Relaxed structures from a DFT study of Sb on Si's site next to interstitial F in Si (Fd-3m)

They can include metastable forms and reference structures, such as a clean host or a free molecule. Learned potentials proposed many of the starting structures, and made any amorphous part.

A periodic cell (FSbSi255), relaxed in DD-r2SCAN (8.5% exact exchange):
257
Lattice="-10.8755 10.8755 10.8755 10.8755 -10.8755 10.8755 10.8755 10.8755 -10.8755" pbc="T T T"
Si 10.877 8.159 -8.158
Si 9.515 12.222 -6.797
Si 10.877 5.439 -5.44
Si 8.166 8.158 -5.448
Si 5.441 10.879 -5.442
Si 10.876 10.871 -5.432
Si 5.433 16.314 -5.432
Si 14.949 4.084 -4.076
Si 6.815 6.793 -4.097
Si 12.235 6.798 -4.079
Si 9.518 9.512 -4.077
Si 6.801 12.239 -4.082
Si 10.876 2.724 -2.712
Si 8.165 5.437 -2.724
Si 13.592 5.442 -2.717
Si 5.468 8.167 -2.749
Si 10.877 8.155 -2.717
Si 8.16 10.879 -2.722
Si 5.441 13.598 -2.722
Si 2.717 16.316 -2.717
Si 4.17 6.717 -1.452
Si 4.076 1.359 -1.358
Si 9.521 1.358 -1.355
Si 14.951 1.358 -1.36
Si 6.82 4.062 -1.369
Si 12.236 4.081 -1.356
Si 17.663 4.072 -1.364
Si 9.521 6.795 -1.361
Si 14.951 6.797 -1.36
Si 6.808 9.517 -1.36
Si 12.236 9.507 -1.351
Si 4.079 12.246 -1.36
Si 4.069 17.674 -1.351
Si 1.359 20.39 -1.36
Si 5.437 -0.001 0.001
Si 10.879 -0.001 0.002
Si 2.715 2.715 0.004
Si 8.166 2.71 0.004
Si 13.594 2.719 0
Si 18.995 2.683 -0.013
Si 5.474 5.412 -0.002
Si 10.877 5.438 0.002
Si 16.309 5.437 -0.004
Si 8.166 8.158 -0.001
Si 13.595 8.152 0.005
Si 5.468 10.906 -0.01
Si 2.719 13.604 -0.001
Si 0 16.315 0.002
Si 2.714 19.033 0.005
Sb 2.643 8.082 0.075
Si 4.078 -1.361 1.36
Si 20.39 -1.36 1.359
Si 1.356 1.346 1.362
Si 6.804 1.35 1.36
Si 17.651 1.339 1.358
Si 12.235 1.361 1.359
Si 4.107 4.059 1.351
Si 9.517 4.079 1.359
Si 14.953 4.077 1.359
Si 6.808 6.8 1.357
Si 12.236 6.796 1.361
Si 9.521 9.517 1.362
Si 4.17 9.609 1.44
Si 1.362 12.246 1.357
Si 6.815 12.254 1.364
Si -1.359 14.956 1.359
Si 4.079 14.959 1.362
Si 1.357 17.674 1.361
Si 1.075 6.513 1.643
F 0.071 5.509 2.648
Si 2.723 -0.004 2.72
Si 8.161 -0.006 2.718
Si 13.592 -0.001 2.717
Si 19.026 -0.005 2.718
Si -0.002 2.695 2.72
Si 5.451 2.704 2.722
Si 10.877 2.721 2.717
Si 16.308 2.714 2.718
Si 8.159 5.436 2.721
Si 13.596 5.44 2.717
Si 5.474 8.159 2.745
Si 10.877 8.155 2.719
Si 2.72 10.912 2.745
Si 8.165 10.881 2.72
Si -0.003 13.597 2.721
Si 5.442 13.604 2.72
Si -2.717 16.315 2.717
Si 2.716 16.315 2.719
Si 2.807 5.384 2.773
Si -0.055 8.245 2.773
Si 4.075 -4.077 4.076
Si 9.516 -4.078 4.077
Si 1.36 -1.36 4.08
Si 6.795 -1.363 4.073
Si 12.232 -1.358 4.073
Si 17.671 -1.363 4.076
Si 4.083 1.35 4.085
Si 9.515 1.363 4.073
Si 14.95 1.358 4.076
Si 1.388 4.032 4.125
Si 6.798 4.077 4.08
Si 12.235 4.084 4.073
Si 17.659 4.078 4.079
Si -1.407 6.826 4.125
Si 4.107 6.806 4.098
Si 9.517 6.798 4.078
Si 1.367 9.545 4.098
Si 6.82 9.526 4.095
Si -1.361 12.237 4.08
Si 4.088 12.258 4.095
Si 1.359 14.956 4.078
Si -1.354 17.673 4.073
Si 2.719 -2.719 5.438
Si 8.147 -2.723 5.428
Si 13.595 -2.718 5.428
Si 5.442 -0.007 5.437
Si 10.874 0.005 5.429
Si -2.715 2.724 5.433
Si 8.158 2.718 5.438
Si 13.595 2.729 5.428
Si 10.877 5.44 5.435
Si 2.715 8.153 5.442
Si 8.166 8.152 5.447
Si 5.438 10.877 5.443
Si 10.876 10.869 5.433
Si -2.72 13.596 5.438
Si 2.714 13.605 5.447
Si 5.431 16.314 5.433
Si 2.732 2.683 5.474
Si -0.002 5.436 5.462
Si 5.451 5.435 5.453
Si -2.756 8.17 5.474
Si -0.004 10.889 5.453
Si 6.787 -4.079 6.79
Si 12.237 -4.075 6.786
Si 4.078 -1.361 6.799
Si 14.954 -1.359 6.786
Si 9.499 -1.349 6.774
Si 1.36 1.339 6.818
Si 6.794 1.36 6.797
Si 12.23 1.378 6.779
Si -1.36 4.078 6.81
Si 4.083 4.072 6.807
Si 9.515 4.084 6.794
Si 14.95 4.081 6.799
Si -4.1 6.799 6.818
Si 1.356 6.795 6.811
Si 6.804 6.796 6.807
Si 12.235 6.798 6.796
Si -6.799 9.517 6.799
Si -1.366 9.521 6.807
Si 4.076 9.514 6.798
Si 9.521 9.512 6.799
Si -4.078 12.233 6.797
Si 1.358 12.243 6.807
Si 6.797 12.236 6.8
Si -1.355 14.953 6.794
Si 13.596 -5.464 8.12
Si 8.141 -5.441 8.143
Si 10.849 -2.717 8.12
Si 13.604 0.031 8.126
Si 5.436 -2.72 8.157
Si 2.719 -0.013 8.17
Si 8.151 0.001 8.156
Si 0 2.714 8.161
Si 5.442 2.72 8.164
Si 10.874 2.728 8.152
Si -2.725 5.438 8.161
Si 2.723 5.437 8.161
Si 8.161 5.439 8.163
Si -5.452 8.158 8.17
Si -0.002 8.161 8.161
Si 5.437 8.156 8.158
Si 10.879 8.155 8.158
Si -8.158 10.875 8.157
Si -2.719 10.88 8.164
Si 2.717 10.875 8.158
Si 8.157 10.869 8.152
Si -5.437 13.59 8.156
Si 5.43 13.595 8.152
Si 12.154 -1.267 9.424
Si 12.243 -6.817 9.487
Si 9.496 -4.07 9.487
Si 6.796 -1.361 9.518
Si -1.357 1.358 9.52
Si 4.078 1.358 9.518
Si 9.499 1.383 9.506
Si -4.08 4.081 9.52
Si 1.36 4.077 9.516
Si 6.795 4.084 9.52
Si 12.232 4.084 9.515
Si -1.361 6.798 9.516
Si 4.078 6.797 9.518
Si 9.518 6.799 9.519
Si -4.08 9.517 9.518
Si 1.359 9.517 9.518
Si 6.795 9.514 9.516
Si 9.509 12.226 9.511
Si 10.821 -5.492 10.787
Si 8.152 -2.722 10.879
Si 0.002 -0.001 10.877
Si 5.436 0 10.877
Si 10.849 0.037 10.874
Si -2.709 2.729 10.875
Si 2.719 2.719 10.876
Si 8.147 2.729 10.88
Si -5.439 5.44 10.877
Si 0.001 5.44 10.873
Si 5.436 5.442 10.878
Si -2.719 8.157 10.876
Si 2.714 8.152 10.875
Si 8.156 8.157 10.875
Si 5.424 10.862 10.875
Si 10.874 10.872 10.871
Si 9.469 -6.844 12.206
Si 6.783 -4.081 12.238
Si 4.076 -1.359 12.235
Si 9.496 -1.33 12.227
Si 1.359 1.361 12.235
Si 6.787 1.367 12.236
Si -1.354 4.084 12.235
Si 4.075 4.081 12.234
Si -4.078 6.798 12.235
Si 1.357 6.796 12.234
Si 6.798 6.798 12.235
Si -1.357 9.513 12.234
Si 4.069 9.507 12.234
Si 8.132 -5.439 13.596
Si 5.433 -2.714 13.596
Si 2.716 -0.001 13.591
Si 8.141 0.013 13.598
Si 0.001 2.721 13.593
Si 5.431 2.724 13.594
Si -2.717 5.44 13.593
Si 2.716 5.438 13.592
Si -5.44 8.155 13.591
Si 0 8.155 13.592
Si 5.436 8.155 13.592
Si 4.074 1.358 14.948
Si 6.8 4.078 14.949
Si 4.079 6.795 14.949
Si 4.078 -4.077 14.955
Si 1.36 -1.362 14.951
Si 6.787 -1.354 14.96
Si -1.355 1.363 14.955
Si -4.075 4.084 14.955
Si 1.359 4.079 14.952
Si 2.718 -2.718 16.313
Si 5.43 0.005 16.313
Si -2.72 2.718 16.312
Si 2.714 2.71 16.303
Si -0.003 5.436 16.311
Si 5.442 5.437 16.304
Si 4.088 4.062 17.649
Si 1.358 1.35 17.665
Si -1.361 4.077 17.671
Si -0.004 2.704 19.019

A periodic cell (FSbSi255, charge +2), relaxed in r2SCAN:
257
Lattice="-10.8885 10.8885 10.8885 10.8885 -10.8885 10.8885 10.8885 10.8885 -10.8885" pbc="T T T"
Si 8.158 10.885 -8.151
Si 9.526 6.802 -6.794
Si 5.444 5.446 -5.445
Si 8.153 8.182 -5.449
Si 4.084 4.085 -4.084
Si 6.805 6.805 -4.082
Si 6.771 12.264 -4.071
Si 12.119 6.689 -3.972
Si 9.421 9.535 -3.987
Si 5.444 2.725 -2.726
Si 16.337 2.717 -2.716
Si 2.723 5.446 -2.725
Si 8.161 5.442 -2.721
Si 13.621 5.413 -2.687
Si 5.439 8.165 -2.721
Si 10.856 8.194 -2.677
Si 5.422 13.621 -2.712
Si 8.091 10.923 -2.649
Si 9.526 1.357 -1.358
Si 14.973 1.358 -1.358
Si 6.801 4.081 -1.358
Si 4.081 6.802 -1.36
Si 1.36 9.525 -1.36
Si 4.075 12.236 -1.365
Si 12.241 4.062 -1.341
Si 9.506 6.798 -1.34
Si 6.764 9.52 -1.322
Si 10.892 0 0
Si 16.334 -0.002 0.003
Si 2.723 2.735 -0.01
Si 8.168 2.725 -0.001
Si 13.613 2.711 0.011
Si 0.002 5.442 0.003
Si 5.442 5.444 0.001
Si 10.887 5.443 0.007
Si 2.721 8.165 0
Si 8.153 8.167 0.016
Si -0.001 10.884 0
Si 5.419 10.889 0.023
Si 2.714 13.588 -0.015
Si 1.345 1.373 1.334
Si 4.101 14.929 1.329
Si 1.394 17.618 1.269
Si 9.534 -1.359 1.362
Si 14.97 -1.36 1.36
Si 6.808 1.361 1.36
Si 12.249 1.356 1.367
Si 17.696 1.362 1.362
Si -1.362 4.081 1.362
Si 4.079 4.086 1.363
Si 9.525 4.081 1.365
Si 14.969 4.083 1.361
Si 1.359 6.806 1.36
Si 6.797 6.801 1.37
Si 12.246 6.801 1.369
Si -1.356 9.528 1.367
Si 4.069 9.522 1.375
Si 9.524 9.523 1.369
Si 1.359 12.242 1.362
Si 6.805 12.239 1.368
Si -1.362 14.968 1.36
Si 2.849 0.045 2.572
Si -0.046 18.928 2.572
Si 10.891 -2.715 2.729
Si 8.175 0.006 2.717
Si 13.61 -0.004 2.724
Si 0.003 2.729 2.738
Si 5.443 2.726 2.719
Si 10.89 2.722 2.721
Si 16.329 2.722 2.722
Si -2.723 5.447 2.722
Si 8.164 5.443 2.723
Si 13.61 5.442 2.725
Si 2.723 5.451 2.721
Si 0.003 8.167 2.724
Si 5.44 8.166 2.728
Si 10.887 8.164 2.727
Si -2.722 10.887 2.721
Si 2.715 10.885 2.728
Si 8.167 10.883 2.729
Si -0.006 13.602 2.717
Si 5.449 13.594 2.726
Si 2.722 16.267 2.674
Si 1.591 -1.591 3.597
Si 9.538 -4.085 4.085
Si 14.971 -4.082 4.087
Si 6.829 -1.368 4.082
Si 12.252 -1.361 4.086
Si 17.674 -1.356 4.085
Si 4.086 1.362 4.094
Si 9.532 1.363 4.085
Si 14.966 1.363 4.08
Si -1.476 1.476 4.09
Si 1.355 4.102 4.085
Si 6.804 4.083 4.085
Si 12.247 4.083 4.083
Si -1.363 6.81 4.08
Si 4.082 6.806 4.087
Si 9.524 6.803 4.085
Si -4.083 9.529 4.083
Si 1.361 9.525 4.086
Si 6.804 9.523 4.086
Si -1.363 12.245 4.085
Si 4.085 12.239 4.085
Si 1.367 14.947 4.082
Si -4.084 14.972 4.085
F 0.65 -0.647 4.697
Si 10.893 -5.446 5.447
Sb 2.823 -2.824 5.445
Si 8.183 -2.725 5.448
Si 13.609 -2.724 5.445
Si 5.494 0.032 5.429
Si 10.89 -0.003 5.441
Si 16.319 0.005 5.449
Si 2.706 2.735 5.44
Si 8.179 2.735 5.44
Si 13.606 2.72 5.44
Si 5.442 5.444 5.443
Si 10.89 5.446 5.441
Si -0.005 5.457 5.449
Si -2.721 8.17 5.44
Si 2.724 8.167 5.445
Si 8.164 8.163 5.444
Si 0.003 10.887 5.441
Si 5.445 10.883 5.447
Si -2.735 13.597 5.44
Si 2.724 13.594 5.448
Si -0.032 16.283 5.429
Si -2.805 2.805 5.478
Si -0.342 0.342 5.775
Si 9.531 -6.806 6.804
Si 6.819 -4.082 6.804
Si 12.25 -4.083 6.806
Si 9.535 -1.36 6.81
Si 14.967 -1.366 6.806
Si 6.832 1.384 6.814
Si 12.251 1.352 6.797
Si -1.376 4.117 6.817
Si 4.083 4.083 6.807
Si 9.534 4.09 6.805
Si 14.963 4.085 6.797
Si -4.086 6.814 6.797
Si 1.366 6.81 6.806
Si 6.803 6.804 6.805
Si 12.247 6.807 6.8
Si -1.352 9.526 6.796
Si 4.083 9.526 6.806
Si 9.525 9.527 6.802
Si -4.09 12.243 6.805
Si 1.36 12.242 6.81
Si 6.806 12.245 6.804
Si -1.385 14.945 6.814
Si 4.082 14.957 6.804
Si 4.199 -1.231 6.917
Si 1.353 1.468 6.902
Si 10.886 2.706 8.149
Si -2.706 10.891 8.148
Si 10.891 -8.165 8.164
Si 8.171 -5.449 8.172
Si 5.475 -2.733 8.202
Si 10.891 -2.726 8.17
Si 2.694 0.032 8.212
Si 8.174 0 8.169
Si 13.605 -0.008 8.162
Si 5.446 2.727 8.167
Si -0.035 2.797 8.24
Si 2.723 5.449 8.167
Si 8.163 5.444 8.163
Si 13.604 5.44 8.153
Si -2.733 5.466 8.177
Si -5.44 8.172 8.153
Si 0.008 8.171 8.162
Si 5.442 8.165 8.164
Si 10.884 8.164 8.158
Si 2.725 10.886 8.17
Si 8.165 10.885 8.164
Si 0 13.602 8.169
Si 6.806 -6.806 9.529
Si 12.247 -6.799 9.521
Si 4.079 -4.079 9.541
Si 9.53 -4.085 9.531
Si 6.826 -1.353 9.548
Si 4.091 1.382 9.548
Si 9.531 1.362 9.53
Si -4.082 4.082 9.525
Si 6.807 4.087 9.53
Si 12.254 4.055 9.497
Si -6.791 6.791 9.499
Si -1.348 6.813 9.524
Si 4.086 6.807 9.529
Si 9.525 6.806 9.521
Si -4.055 9.522 9.497
Si 1.364 9.528 9.529
Si 6.799 9.529 9.521
Si -6.806 12.252 9.521
Si 1.359 -1.359 9.559
Si -1.375 1.374 9.558
Si 1.368 4.124 9.567
Si 10.879 5.396 10.838
Si -8.153 8.153 10.843
Si -5.397 10.898 10.838
Si 8.169 -8.169 10.889
Si 5.447 -5.447 10.892
Si 2.723 -2.724 10.907
Si 8.177 -2.725 10.899
Si -0.008 0.008 10.906
Si 5.445 0.001 10.896
Si -2.733 2.733 10.91
Si 2.721 2.735 10.905
Si 8.164 2.72 10.887
Si -5.441 5.44 10.88
Si 5.444 5.446 10.889
Si -0.001 5.469 10.912
Si -2.7 8.174 10.873
Si 2.723 8.167 10.889
Si 8.153 8.165 10.879
Si 6.805 -4.081 12.25
Si -4.041 6.787 12.217
Si -6.729 9.494 12.157
Si 9.515 9.543 12.222
Si 4.087 -1.358 12.257
Si 1.365 1.364 12.258
Si 6.807 1.363 12.253
Si -1.351 4.083 12.256
Si 4.087 4.092 12.259
Si 1.366 6.819 12.263
Si 6.802 6.809 12.251
Si 5.446 -2.722 13.613
Si 2.724 0.001 13.615
Si 0.005 2.721 13.617
Si 5.445 2.724 13.612
Si -2.706 5.439 13.615
Si 2.722 5.448 13.616
Si 8.162 5.445 13.608
Si -5.379 8.166 13.563
Si 5.437 8.165 13.609
Si -6.619 6.619 14.82
Si 6.759 -6.76 14.964
Si 4.068 -4.068 14.969
Si 1.36 -1.361 14.971
Si -1.346 1.346 14.971
Si 4.085 1.364 14.973
Si -4.037 4.037 14.963
Si 1.365 4.084 14.974
Si 5.417 -5.418 16.335
Si 2.715 -2.715 16.332
Si 0.006 -0.007 16.335
Si 5.442 -0.002 16.329
Si -2.695 2.695 16.339
Si 2.725 2.724 16.333
Si -5.371 5.371 16.349
Si 4.081 -1.359 17.688
Si 1.362 1.363 17.69
Si 2.725 0.004 19.047
Si 1.362 -1.363 20.397
Si -1.365 1.365 20.406
Si 0.001 -0.002 21.754

A periodic cell (FSbSi255), relaxed in r2SCAN:
257
Lattice="-10.8885 10.8885 10.8885 10.8885 -10.8885 10.8885 10.8885 10.8885 -10.8885" pbc="T T T"
Si 10.889 8.169 -8.168
Si 14.968 6.807 -6.808
Si 9.526 12.237 -6.804
Si 8.176 8.168 -5.454
Si 10.889 5.446 -5.446
Si 5.447 10.892 -5.448
Si 10.888 10.884 -5.439
Si 5.439 16.333 -5.439
Si 14.966 4.089 -4.081
Si 6.823 6.801 -4.102
Si 12.249 6.806 -4.084
Si 9.529 9.524 -4.081
Si 6.809 12.254 -4.087
Si 5.474 8.177 -2.753
Si 10.888 2.727 -2.715
Si 8.174 5.443 -2.727
Si 13.607 5.448 -2.72
Si 10.889 8.165 -2.72
Si 8.169 10.892 -2.725
Si 5.447 13.615 -2.726
Si 2.719 16.335 -2.72
Si 4.176 6.723 -1.455
Si 4.08 1.361 -1.359
Si 9.532 1.36 -1.357
Si 14.969 1.36 -1.361
Si 6.828 4.066 -1.371
Si 12.25 4.086 -1.358
Si 17.683 4.077 -1.366
Si 9.531 6.803 -1.362
Si 14.969 6.805 -1.361
Si 6.815 9.528 -1.361
Si 12.25 9.519 -1.352
Si 4.083 12.261 -1.361
Si 4.073 17.695 -1.352
Si 1.36 20.414 -1.361
Si 5.443 -0.001 0.001
Si 10.891 -0.001 0.003
Si 2.717 2.718 0.004
Si 8.176 2.713 0.005
Si 13.609 2.722 0
Si 19.017 2.685 -0.013
Si 5.481 5.418 -0.002
Si 10.889 5.445 0.003
Si 16.327 5.443 -0.004
Si 8.175 8.168 -0.001
Si 13.61 8.162 0.005
Si 5.474 10.92 -0.01
Si 2.722 13.621 -0.001
Si -0.001 16.335 0.002
Si 2.717 19.056 0.005
Sb 2.646 8.091 0.075
Si 4.082 -1.363 1.362
Si 20.413 -1.361 1.361
Si 1.357 1.348 1.364
Si 17.671 1.34 1.36
Si 6.812 1.351 1.362
Si 12.249 1.362 1.361
Si 4.111 4.064 1.353
Si 9.528 4.084 1.361
Si 14.97 4.082 1.361
Si 6.815 6.808 1.359
Si 12.25 6.804 1.363
Si 9.531 9.529 1.364
Si 4.176 9.622 1.443
Si 1.363 12.261 1.359
Si 6.823 12.269 1.366
Si -1.361 14.974 1.361
Si 4.083 14.977 1.364
Si 1.358 17.695 1.363
Si 1.078 6.523 1.644
Si 2.725 -0.004 2.724
Si 8.17 -0.006 2.722
Si 13.608 -0.001 2.72
Si 19.048 -0.005 2.722
Si -0.002 2.698 2.724
Si 5.456 2.707 2.726
Si 10.889 2.725 2.721
Si 16.327 2.717 2.722
Si 8.168 5.442 2.725
Si 13.612 5.446 2.721
F 0.069 5.514 2.652
Si 5.481 8.169 2.749
Si 10.889 8.164 2.722
Si 2.723 10.926 2.749
Si 8.175 10.894 2.724
Si -0.003 13.614 2.724
Si 5.448 13.62 2.724
Si -2.721 16.334 2.721
Si 2.719 16.335 2.722
Si 2.81 5.39 2.777
Si -0.055 8.255 2.777
Si 9.527 -4.083 4.082
Si 1.361 -1.361 4.085
Si 6.802 -1.365 4.078
Si 12.246 -1.36 4.079
Si 17.691 -1.365 4.081
Si 4.087 1.352 4.09
Si 9.526 1.365 4.078
Si 14.967 1.36 4.081
Si 1.389 4.036 4.131
Si 6.806 4.082 4.085
Si 12.249 4.089 4.078
Si 17.68 4.083 4.084
Si -1.409 6.835 4.131
Si 4.111 6.814 4.103
Si 9.528 6.806 4.083
Si 6.828 9.538 4.101
Si 12.25 9.525 4.081
Si 1.368 9.557 4.103
Si -1.363 12.251 4.085
Si 4.092 12.273 4.101
Si 1.36 14.974 4.083
Si -1.356 17.694 4.077
Si 2.721 -2.722 5.445
Si 8.156 -2.726 5.434
Si 13.61 -2.721 5.435
Si 5.448 -0.007 5.444
Si 10.886 0.005 5.435
Si -2.718 2.727 5.44
Si 8.167 2.722 5.445
Si 13.611 2.733 5.434
Si 10.889 5.446 5.442
Si 2.717 8.163 5.449
Si 5.444 10.89 5.45
Si 10.888 10.882 5.44
Si -2.724 13.612 5.445
Si 5.437 16.333 5.44
Si 2.735 2.685 5.482
Si -0.002 5.443 5.469
Si 5.456 5.441 5.46
Si -2.76 8.18 5.481
Si 8.176 8.162 5.454
Si -0.004 10.902 5.46
Si 2.717 13.621 5.454
Si 6.794 -4.084 6.798
Si 12.251 -4.08 6.795
Si 4.083 -1.363 6.807
Si 9.509 -1.351 6.782
Si 14.971 -1.36 6.795
Si 1.361 1.34 6.827
Si 6.802 1.362 6.805
Si 12.244 1.38 6.787
Si -1.362 4.083 6.818
Si 4.087 4.077 6.815
Si 9.526 4.089 6.802
Si 14.967 4.086 6.807
Si -4.105 6.807 6.827
Si 1.357 6.803 6.819
Si 6.812 6.805 6.816
Si 12.249 6.806 6.805
Si -6.808 9.528 6.807
Si -1.368 9.533 6.815
Si 4.08 9.526 6.806
Si 9.532 9.524 6.807
Si -4.083 12.247 6.805
Si 1.359 12.258 6.816
Si 6.805 12.251 6.808
Si -1.357 14.971 6.802
Si 13.612 -5.471 8.129
Si 10.861 -2.72 8.129
Si 13.62 0.032 8.136
Si 8.15 -5.448 8.153
Si 5.442 -2.723 8.167
Si 2.722 -0.014 8.18
Si 8.16 0.001 8.165
Si 0 2.717 8.171
Si 5.448 2.723 8.174
Si 10.886 2.732 8.162
Si -2.728 5.445 8.171
Si 2.725 5.443 8.171
Si 8.17 5.445 8.173
Si -5.459 8.167 8.18
Si -0.002 8.171 8.171
Si 5.443 8.166 8.168
Si 10.891 8.164 8.168
Si -8.168 10.888 8.167
Si -2.723 10.893 8.174
Si 2.72 10.888 8.168
Si 8.166 10.882 8.162
Si -5.444 13.606 8.165
Si 5.436 13.611 8.162
Si 12.166 -1.267 9.433
Si 12.257 -6.825 9.499
Si 9.507 -4.075 9.499
Si 6.804 -1.363 9.529
Si -1.359 1.36 9.531
Si 4.083 1.359 9.53
Si 9.509 1.385 9.517
Si -4.086 4.086 9.531
Si 1.361 4.082 9.528
Si 6.803 4.089 9.532
Si 12.246 4.088 9.526
Si -1.363 6.806 9.528
Si 4.082 6.805 9.53
Si 9.529 6.807 9.531
Si -4.086 9.528 9.529
Si 1.36 9.528 9.53
Si 6.802 9.526 9.527
Si 9.52 12.24 9.523
Si 10.833 -5.499 10.8
Si 8.161 -2.726 10.892
Si 0.001 -0.001 10.89
Si 5.442 0 10.89
Si 10.861 0.038 10.887
Si -2.713 2.733 10.888
Si 2.721 2.722 10.889
Si 8.156 2.733 10.893
Si -5.446 5.447 10.89
Si 0.001 5.446 10.886
Si 5.442 5.448 10.891
Si -2.723 8.167 10.889
Si 2.716 8.162 10.888
Si 8.165 8.167 10.889
Si 5.429 10.875 10.888
Si 10.886 10.884 10.884
Si 9.479 -6.853 12.221
Si 9.507 -1.332 12.241
Si 1.36 1.362 12.25
Si -1.356 4.089 12.25
Si 4.079 4.086 12.249
Si -4.083 6.806 12.25
Si 1.358 6.804 12.249
Si 6.805 6.806 12.25
Si -1.359 9.525 12.249
Si 4.073 9.519 12.249
Si 6.791 -4.086 12.252
Si 4.08 -1.361 12.25
Si 6.794 1.369 12.251
Si 8.141 -5.446 13.612
Si 5.439 -2.718 13.612
Si 2.719 -0.001 13.607
Si 8.15 0.014 13.614
Si 0.001 2.725 13.609
Si 5.437 2.727 13.61
Si -2.721 5.446 13.609
Si 2.719 5.445 13.609
Si -5.447 8.164 13.607
Si -0.001 8.164 13.609
Si 5.442 8.165 13.609
Si 4.082 -4.082 14.973
Si 6.795 -1.356 14.978
Si -1.357 1.365 14.973
Si 4.078 1.359 14.966
Si -4.081 4.089 14.973
Si 1.36 4.084 14.97
Si 6.808 4.082 14.967
Si 4.083 6.803 14.967
Si 2.721 -2.722 16.333
Si 5.436 0.005 16.332
Si -2.724 2.722 16.332
Si 2.717 2.713 16.323
Si -0.003 5.442 16.33
Si 5.448 5.443 16.324
Si 1.359 1.351 17.686
Si -1.364 4.082 17.692
Si 4.092 4.066 17.67
Si -0.005 2.707 19.042
